Relaxed structures: I4/m Nb5Se4(110) on I-42d AgAlSe2(110)

4 cells of Nb5Se4(110) on 2 of AgAlSe2(110), with [1-11] along [1-11]; the film is strained by +0.1% and −4.9% in the plane and +1.8% along its normal. The learned potential PET-MAD placed the film on the substrate, for up to three pairs of terminations. DFT then relaxed up to 6 Å on each side of the interface, with the rest of the substrate held and the rest of the film rigid, and the same atoms of each slab alone.

The interface (18 Ag, 18 Al, 40 Nb and 68 Se atoms), relaxed in r2SCAN+rVV10:
144
Lattice="6.8866 0 0 -3.401 13.3466 0 0 0 46.08" pbc="T T F"
Se 0.319 2.667 7.073
Se -1.382 9.34 7.073
Se 2.602 5.794 7.745
Se 0.901 12.468 7.745
Ag 6.604 0.434 8.183
Al 2.09 3.531 8.222
Ag 4.903 7.108 8.183
Al 0.389 10.205 8.222
Ag -0.524 3.204 9.484
Ag -2.224 9.877 9.484
Se 3.681 2.456 9.61
Se 1.981 9.13 9.61
Al 3.422 0.069 9.73
Al 1.721 6.742 9.73
Se -0.511 5.883 9.955
Se -2.211 12.556 9.955
Se 2.892 5.981 11.7
Se 1.191 12.655 11.7
Ag 2.584 3.347 11.858
Al 5.172 6.665 11.86
Ag 0.884 10.02 11.858
Al 3.472 13.338 11.86
Se 0.114 2.384 11.975
Se -1.586 9.058 11.975
Se -0.722 5.718 13.808
Se -2.422 12.391 13.808
Ag 3.443 0 13.962
Al -0.85 3.337 13.962
Ag 1.743 6.673 13.962
Al -2.551 10.01 13.962
Se 3.761 2.624 14.116
Se 2.06 9.297 14.116
Se 0.318 2.624 15.921
Se -1.383 9.297 15.921
Ag 0 0 16.075
Al 2.593 3.337 16.075
Ag -1.7 6.673 16.075
Al 0.893 10.01 16.075
Se 2.722 5.718 16.229
Se 1.021 12.391 16.229
Se 3.572 2.381 18.033
Se 1.871 9.054 18.033
Al 3.443 0 18.187
Ag -0.85 3.337 18.187
Al 1.743 6.673 18.187
Ag -2.551 10.01 18.187
Se -0.533 5.961 18.342
Se -2.233 12.634 18.342
Se 2.861 5.931 20.142
Se 1.279 12.58 20.13
Al 0.051 0.011 20.328
Ag 2.501 3.292 20.274
Al 5.135 6.679 20.269
Se -1.55 9.05 20.385
Ag 0.958 9.886 20.386
Se 0.023 2.413 20.531
Ag 1.499 7.096 22.048
Se -2.071 12.432 22.147
Se -0.896 5.805 22.313
Al -2.38 10.054 22.404
Al 5.87 3.42 22.462
Ag 0.511 13.333 22.524
Se 3.619 2.652 22.613
Se 2.195 9.538 22.665
Ag 4.258 6.933 24.036
Ag 3.319 13.252 24.039
Al 2.278 3.682 24.287
Se -1.211 9.213 24.255
Se 0.153 2.567 24.413
Se 1.871 5.968 24.516
Al 1.038 10.062 24.773
Se 1.078 12.507 24.936
Se 2.876 3.576 26.687
Se 1.621 0.328 26.957
Se 3.537 7.128 27.047
Se -2.471 10.384 27.015
Nb 2.786 12.373 27.149
Nb 0.449 2.678 27.24
Nb 1.301 5.689 27.217
Nb 2.094 9.312 27.237
Se 5.043 1.335 27.715
Se -0.097 7.944 27.688
Se -1.019 4.696 27.785
Se 0.615 11.271 27.866
Nb 2.772 2.015 28.841
Nb 3.563 5.122 28.841
Nb 4.615 8.604 29.013
Nb -1.52 11.85 29.004
Nb 0.261 0.746 29.357
Nb 2.022 7.431 29.39
Nb 2.886 10.768 29.44
Nb 1.08 4.104 29.497
Nb 5.504 2.913 29.834
Nb -0.469 6.364 29.861
Nb 0.365 9.598 29.889
Nb 1.261 12.983 29.852
Se 2.403 0.234 30.948
Se 3.289 3.529 31
Se 4.144 6.843 30.956
Se -1.836 10.208 31.078
Nb 1.077 2.325 31.742
Nb 1.948 5.662 31.742
Nb 2.82 8.998 31.742
Nb 3.691 12.335 31.742
Se 5.576 1.171 31.861
Se -0.439 4.508 31.861
Se 0.432 7.844 31.861
Se 1.304 11.181 31.861
Se 2.199 2.023 34.094
Se 3.07 5.36 34.094
Se 3.941 8.697 34.094
Se -2.074 12.033 34.094
Nb -0.188 0.867 34.219
Nb 0.684 4.204 34.219
Nb 1.555 7.54 34.219
Nb 2.427 10.877 34.219
Se 5.362 2.994 34.92
Se -0.653 6.331 34.92
Se 0.219 9.667 34.92
Se 1.09 13.004 34.92
Nb 2.271 0.224 36.078
Nb 3.142 3.561 36.078
Nb 4.013 6.897 36.078
Nb -2.002 10.234 36.078
Nb 0.628 2.438 36.482
Nb 1.499 5.774 36.482
Nb 2.371 9.111 36.482
Nb 3.242 12.448 36.482
Nb 4.986 1.309 37.027
Nb -1.029 4.646 37.027
Nb -0.157 7.982 37.027
Nb 0.714 11.319 37.027
Se 2.755 1.878 38.185
Se 3.626 5.214 38.185
Se 4.498 8.551 38.185
Se -1.518 11.888 38.185
Nb 0.485 0.69 38.579
Nb 1.356 4.026 38.579
Nb 2.228 7.363 38.579
Nb 3.099 10.7 38.579
Se 5.934 2.843 39.07
Se -0.082 6.18 39.07
Se 0.79 9.516 39.07
Se 1.661 12.853 39.07

The strained slab of I4/m Nb5Se4(110) alone (40 Nb and 32 Se atoms), relaxed in r2SCAN+rVV10:
72
Lattice="6.8866 0 0 -3.401 13.3466 0 0 0 25.6" pbc="T T F"
Se 2.813 3.683 6.551
Se -2.33 10.357 6.551
Se 1.715 0.406 6.883
Se 3.458 7.079 6.883
Nb 0.484 2.712 7.288
Nb 1.252 5.662 7.294
Nb 2.227 9.386 7.288
Nb 2.995 12.335 7.294
Se 5.074 1.328 7.617
Se -0.07 8.002 7.618
Se -1.074 4.688 7.789
Se 0.669 11.361 7.789
Nb 2.792 2.099 8.769
Nb 3.497 5.091 8.794
Nb 4.535 8.772 8.769
Nb -1.647 11.764 8.794
Nb 0.271 0.796 9.316
Nb 2.014 7.469 9.316
Nb 1.035 4.12 9.502
Nb 2.778 10.794 9.502
Nb 5.465 2.905 9.82
Nb -0.469 6.414 9.808
Nb 0.321 9.579 9.82
Nb 1.274 13.087 9.808
Se 2.37 0.233 10.842
Se 4.113 6.906 10.842
Se 3.26 3.552 10.979
Se -1.884 10.226 10.979
Nb 1.054 2.349 11.71
Nb 1.926 5.686 11.71
Nb 2.797 9.023 11.71
Nb 3.668 12.359 11.71
Se 5.553 1.196 11.829
Se -0.462 4.532 11.829
Se 0.41 7.869 11.829
Se 1.281 11.206 11.829
Se 2.176 2.048 14.062
Se 3.047 5.385 14.062
Se 3.919 8.721 14.062
Se -2.097 12.058 14.062
Nb -0.21 0.892 14.188
Nb 0.661 4.229 14.188
Nb 1.533 7.565 14.188
Nb 2.404 10.902 14.188
Se 5.34 3.018 14.888
Se -0.675 6.355 14.888
Se 0.196 9.692 14.888
Se 1.067 13.028 14.888
Nb 2.248 0.249 16.046
Nb 3.119 3.585 16.046
Nb 3.991 6.922 16.046
Nb -2.025 10.259 16.046
Nb 0.605 2.462 16.45
Nb 1.477 5.799 16.45
Nb 2.348 9.136 16.45
Nb 3.219 12.472 16.45
Nb 4.964 1.333 16.995
Nb -1.052 4.67 16.995
Nb -0.18 8.007 16.995
Nb 0.691 11.343 16.995
Se 2.732 1.902 18.154
Se 3.604 5.239 18.154
Se 4.475 8.576 18.154
Se -1.54 11.912 18.154
Nb 0.462 0.714 18.547
Nb 1.334 4.051 18.547
Nb 2.205 7.387 18.547
Nb 3.076 10.724 18.547
Se 5.911 2.868 19.038
Se -0.104 6.204 19.038
Se 0.767 9.541 19.038
Se 1.638 12.878 19.038
